Relaxed structures from a DFT study of these cases:
- bulk polar (Pca21) ZrO2; stress-free
- bulk rock-salt VN; stress-free
- a shorted capacitor of polar (Pca21) ZrO2 (001) between V-ended VN(111) electrodes; 8 cation planes thick, rock-salt VN strained to fit the film, abrupt single-domain model

They can include metastable forms, forms that only their symmetry keeps from distorting, and reference structures, such as a clean host or a free molecule. Many lattices were held, and may come from another functional. Learned potentials proposed many of the starting structures, and made any amorphous part.

A periodic stack of film and electrode (40 N, 96 O, 50 V and 48 Zr atoms), relaxed in r2SCAN+rVV10 with its third lattice vector free:
234
Lattice="5.2694 0 0 0 15.1772 0 -2.3504 0.6823 31.7232" pbc="T T T"
Zr 5.157 10.088 0.005
Zr 2.548 12.684 0.036
Zr 5.237 5.057 0.082
Zr 2.601 7.737 0.092
O 3.439 0.981 0.723
O 0.821 11.723 0.719
O 3.484 6.088 0.808
O 3.48 11.058 0.751
O 0.807 1.657 0.904
O 0.847 6.662 0.875
O 4.103 3.658 1.142
O 4.108 13.746 1.084
O 1.446 14.193 1.074
O 1.479 9.112 1.161
O 1.492 4.027 1.265
O 4.122 8.704 1.298
Zr 0.185 12.784 2.468
Zr 2.811 15.184 2.48
Zr 0.189 2.699 2.588
Zr 2.84 5.057 2.551
Zr 0.217 7.72 2.592
Zr 2.86 10.094 2.562
O 4.567 0.994 3.242
O 1.969 11.806 3.197
O 1.956 1.665 3.292
O 4.623 6.034 3.286
O 2.007 6.753 3.292
O 4.603 11.113 3.254
O 3.869 13.796 3.706
O 1.229 14.164 3.702
O 3.882 3.676 3.777
O 1.261 4.067 3.81
O 3.908 8.734 3.825
O 1.275 9.13 3.78
Zr 2.514 12.801 5.033
Zr -0.126 15.162 5.038
Zr 2.51 2.677 5.096
Zr -0.116 5.049 5.112
Zr 2.525 7.748 5.116
Zr -0.119 10.107 5.096
O 0.746 11.82 5.742
O 3.382 0.971 5.768
O 0.728 1.692 5.76
O 3.374 6.035 5.79
O 0.736 6.767 5.779
O 3.368 11.095 5.752
O 4.085 3.662 6.334
O 1.452 4.06 6.345
O 1.45 9.132 6.344
O 4.092 13.778 6.289
O 1.459 14.183 6.286
O 4.088 8.733 6.355
Zr 0.207 2.675 7.62
Zr 2.844 5.042 7.631
Zr 0.213 7.754 7.638
Zr 2.849 10.11 7.629
Zr 0.213 12.805 7.595
Zr 2.848 15.149 7.597
O 4.622 0.958 8.291
O 1.997 1.696 8.274
O 4.635 6.023 8.291
O 1.995 6.768 8.3
O 4.636 11.082 8.275
O 1.992 11.83 8.276
O 3.914 3.66 8.869
O 1.277 4.056 8.872
O 3.917 8.725 8.889
O 1.283 9.132 8.891
O 3.912 13.771 8.859
O 1.277 14.183 8.854
Zr 2.522 2.671 10.141
Zr -0.11 5.044 10.148
Zr -0.125 15.14 10.146
Zr 2.514 7.759 10.167
Zr -0.128 10.105 10.169
Zr 2.506 12.8 10.151
O 3.366 0.947 10.816
O 0.725 1.701 10.79
O 3.362 6.016 10.798
O 0.732 6.773 10.822
O 3.341 11.061 10.79
O 0.71 11.843 10.793
O 4.088 3.658 11.395
O 1.455 4.058 11.397
O 4.069 8.715 11.432
O 1.437 9.134 11.435
O 4.072 13.765 11.418
O 1.434 14.187 11.415
Zr 0.217 2.666 12.652
Zr 2.853 5.048 12.655
Zr 0.222 7.763 12.698
Zr 2.846 10.113 12.71
Zr 0.211 12.788 12.701
Zr 2.854 15.131 12.688
O -0.622 0.942 13.33
O 2.019 1.715 13.293
O -0.611 5.999 13.295
O 2.018 6.776 13.335
O -0.599 11.015 13.264
O 2.032 11.884 13.267
O 3.932 3.661 13.924
O 1.299 4.051 13.927
O 3.931 8.693 13.984
O 1.291 9.14 13.99
O 3.922 13.754 13.98
O 1.292 14.206 13.977
Zr 2.535 2.664 15.153
Zr -0.096 5.038 15.151
Zr 2.488 7.756 15.234
Zr -0.187 10.083 15.24
Zr 2.442 12.82 15.237
Zr -0.157 15.144 15.231
O 3.267 11.024 15.667
O 0.629 11.879 15.67
O 3.341 0.94 15.794
O 0.762 1.695 15.838
O 3.411 6.025 15.832
O 0.721 6.764 15.8
O -1.164 3.648 16.482
O 1.469 4.059 16.5
O 3.938 8.668 16.595
O 1.332 9.13 16.56
O 3.956 13.769 16.554
O 1.291 14.234 16.593
Zr 0.318 2.712 17.688
Zr 2.967 4.996 17.666
Zr 0.222 7.757 17.749
Zr 2.76 10.164 17.712
Zr 0.105 12.748 17.705
Zr 2.837 15.121 17.779
O -0.599 10.861 18.072
O 2.024 12.049 18.065
O -0.993 1.293 18.283
O 1.697 6.453 18.274
O -0.982 6.227 18.747
O 1.618 1.46 18.755
V 1.985 12.182 20.031
V -0.751 4.615 20.136
V -0.73 10.757 20.058
V -0.926 1.597 20.19
V 1.959 3.091 20.168
V 1.814 6.239 20.186
V -0.691 7.682 20.305
V 1.904 9.229 20.324
V -0.759 13.69 20.312
V 1.87 15.201 20.353
N 0.083 3.006 21.071
N 2.763 4.736 21.078
N 2.75 7.684 21.107
N 0.121 9.256 21.102
N 2.833 10.737 21.147
N 0.221 12.186 21.111
N 0.071 15.299 21.093
N 2.726 1.518 21.244
N 0.203 6.128 21.164
N 2.698 13.673 21.151
V 0.975 4.468 22.083
V 3.446 3.176 22.197
V -1.565 12.213 22.227
V -1.595 6.266 22.287
V 0.98 7.71 22.344
V -1.539 9.194 22.255
V 0.962 10.712 22.337
V 0.967 13.68 22.344
V -1.57 15.145 22.322
V 0.887 1.467 22.508
N 1.804 3.141 23.445
N -0.756 4.651 23.353
N 1.905 6.204 23.435
N 1.93 9.23 23.427
N -0.716 10.724 23.448
N 1.924 12.197 23.447
N -0.887 1.633 23.461
N -0.741 7.717 23.467
N -0.778 13.712 23.496
N 1.873 15.118 23.474
V 2.456 1.554 24.512
V 0.119 15.407 24.53
V 2.841 4.646 24.605
V 0.036 6.059 24.621
V 0.213 12.37 24.607
V -0.049 3.334 24.659
V 2.665 7.752 24.653
V 0.303 9.278 24.685
V 2.68 10.6 24.729
V 2.611 13.582 24.77
N -1.758 3.017 25.717
N 1.068 4.655 25.694
N -1.667 6.26 25.694
N 0.918 7.666 25.715
N 0.929 1.616 25.78
N -1.546 9.229 25.765
N 0.95 10.865 25.794
N -1.597 12.187 25.775
N 0.85 13.824 25.815
N -1.702 15.194 25.766
V -0.807 4.611 26.541
V 1.883 9.266 26.622
V 1.899 12.402 26.814
V -0.766 1.539 26.908
V 1.842 6.24 26.852
V 1.87 15.181 26.932
V 1.82 3.184 27.028
V -0.75 7.664 27.028
V -0.926 13.728 27.025
V -0.795 10.728 27.162
N 2.814 4.769 27.941
N 0.129 6.005 27.945
N 2.623 1.549 28.039
N -0.084 3.187 28.018
N 2.665 7.82 27.994
N 0.182 9.227 28.068
N 2.693 10.762 28.089
N 0.133 12.234 28.126
N 0.108 15.189 28.136
N 2.694 13.78 28.281
V 1.087 4.517 28.91
V -1.549 6.367 28.892
V 0.906 7.596 28.892
V 0.843 1.665 28.96
V -1.993 3.184 29.032
V 0.929 13.698 29.047
V -1.637 15.365 29.038
V -1.604 9.202 29.065
V 1.067 10.735 29.089
V -1.645 12.241 29.059
O 1.947 6.16 30.025
O -0.92 1.743 30.238
O -0.692 7.609 30.154
O 1.637 3.16 30.258
O -1.035 4.611 30.348
O 1.697 9.261 30.376
Zr 2.847 0.748 31.718
Zr 0.051 3.27 31.709
